Relaxed surfaces of BaGeBi2 (I-42d)

Miller indices refer to the conventional cell with roughly a = 8.3 Å, c = 8.2 Å. A slab's termination, or an adsorbate's site, needn't be the most stable one. Unless it was free, the lattice is the bulk crystal's, which may come from another functional.

A (101) slab (6 Ba, 12 Bi and 6 Ge atoms), relaxed in r2SCAN+rVV10 with the first 11 atoms held:
24
Lattice="7.1943 0 0 -2.3665 6.7939 0 0 0 32.6593" pbc="T T F"
Ba 7.099 0.067 13.031
Bi -0.3 3.588 13.764
Ba 3.502 2.624 14.497
Bi 2.524 5.875 15.7
Ge -0.095 5.18 15.963
Bi 1.293 0.818 16.696
Ge 5.869 0.942 17.429
Bi 5.664 3.644 17.693
Ba 2.272 3.498 18.895
Bi 4.433 0.225 19.628
Ba -1.326 6.054 20.361
Ba 0.287 5.724 8.808
Bi 3.952 5.834 8.828
Ge 4.66 1.464 9.639
Bi 0.22 1.884 9.923
Bi 3.927 3.909 11.136
Ge 1.194 4.328 11.617
Bi 3.485 0.3 11.963
Bi 0.001 2.656 21.424
Ge 4.544 1.821 21.856
Bi 3.473 4.302 22.353
Ge 1.073 4.049 23.643
Bi 3.295 0.068 23.727
Ba 6.915 0.765 24.247

A (112) slab (8 Ba, 16 Bi and 8 Ge atoms), relaxed in r2SCAN+rVV10 with the first 16 atoms held:
32
Lattice="7.1943 0 0 0 11.7869 0 0 0 27.0559" pbc="T T F"
Bi 2.067 3.419 11.28
Bi 5.664 11.315 11.28
Bi 4.89 6.365 11.821
Bi 1.293 8.368 11.821
Ba 2.272 0 12.396
Ba 5.869 2.947 12.396
Ge 2.272 5.893 12.396
Ge 5.869 8.84 12.396
Bi 0.836 5.422 14.66
Bi 4.433 9.312 14.66
Bi 0.063 0.472 15.201
Bi 3.66 2.475 15.201
Ge 4.638 0 15.776
Ge 1.041 2.947 15.776
Ba 4.638 5.893 15.776
Ba 1.041 8.84 15.776
Bi 2.26 0.206 8.726
Bi 5.857 2.74 8.726
Ge 3.12 3.117 8.667
Ge 6.717 11.616 8.667
Bi 4.574 5.614 8.792
Bi 0.977 9.119 8.792
Ba 0.916 5.552 8.852
Ba 4.513 9.181 8.852
Bi 6.882 3.531 18.233
Bi 3.285 11.202 18.233
Bi 2.467 6.554 18.308
Bi 6.064 8.179 18.308
Ba 3.251 3.091 18.721
Ba 6.848 11.643 18.721
Ge 0.082 5.981 19.519
Ge 3.679 8.753 19.519

A (321) slab (10 Ba, 20 Bi and 10 Ge atoms), relaxed in r2SCAN+rVV10 with the first 16 atoms held:
40
Lattice="7.1943 0 0 -2.5563 17.8984 0 0 0 27.4861" pbc="T T F"
Ba 3.502 12.486 11.795
Ge 0 1.941 12.352
Bi -0.3 11.587 12.608
Bi 3.755 8.596 12.652
Ge 1.136 9.294 12.908
Bi 2.619 1.554 12.987
Bi -1.531 15.439 13.387
Ba 2.272 16.647 13.465
Ba 5.964 6.102 14.021
Ge -0.095 13.456 14.578
Bi 2.161 5.204 14.834
Bi 6.216 2.213 14.878
Ge 3.597 2.911 15.134
Bi 2.524 13.069 15.212
Bi 0.931 9.055 15.612
Ba 4.733 10.264 15.691
Ge 2.447 13.719 8.224
Bi 5.174 13.962 8.529
Bi 3.925 11.04 8.551
Ba 0.264 11.153 9.139
Ba 4.408 1.1 9.897
Ge 4.514 8.688 10.054
Bi 0.601 0.13 10.196
Bi 1.745 15.337 10.292
Ge -1.006 15.454 10.707
Bi -0.059 7.949 10.766
Bi 6.289 4.127 10.962
Ba 2.516 5.315 11.326
Ba -0.806 17.65 16.22
Ge 2.402 7.118 16.813
Bi 2.848 17.713 16.88
Bi -1.219 13.858 17.143
Ge 3.338 14.785 17.155
Bi 5.063 6.916 17.331
Bi 3.787 2.438 17.831
Ba 0.258 4.224 17.848
Ba 1.465 11.327 18.395
Ge 5.901 8.72 19.144
Bi 5.157 11.339 19.074
Bi 1.255 7.611 19.286
